Relaxed crystal structures

Li2MgSiO4 (I-4), relaxed in PBEsol:
{"group": "I-4", "cell": {"a": 4.411, "c": 8.48}, "sites": [["Si", "2a", 0, 0, 0], ["Li", "2b", 0, 0, 0.5], ["Mg", "2c", 0, 0.5, 0.25], ["Li", "2d", 0, 0.5, 0.75], ["O", "8g", 0.2143, 0.2162, 0.1127]]}

Li2MgSiO4 (Pc), relaxed in PBEsol:
{"group": "Pn", "cell": {"a": 6.264, "b": 5.353, "c": 4.912, "beta": 90.22}, "sites": [["Si", "2a", 0.125, 0.8287, 0], ["Mg", "2a", 0.3711, 0.3316, -0.0086], ["Li", "2a", 0.1241, 0.1543, 0.4914], ["Li", "2a", 0.3767, 0.6805, 0.4923], ["O", "2a", 0.1268, 0.1203, 0.8952], ["O", "2a", 0.3407, 0.6832, 0.8921], ["O", "2a", 0.1238, 0.8202, 0.3344], ["O", "2a", 0.9081, 0.6831, 0.8918]]}

Li2MgSiO4 (I-42m), relaxed in PBEsol:
{"group": "I-42m", "cell": {"a": 4.367, "c": 8.48}, "sites": [["Si", "2a", 0, 0, 0], ["Mg", "2b", 0, 0, 0.5], ["Li", "4d", 0, 0.5, 0.25], ["O", "8i", 0.2181, 0.2181, 0.1122]]}
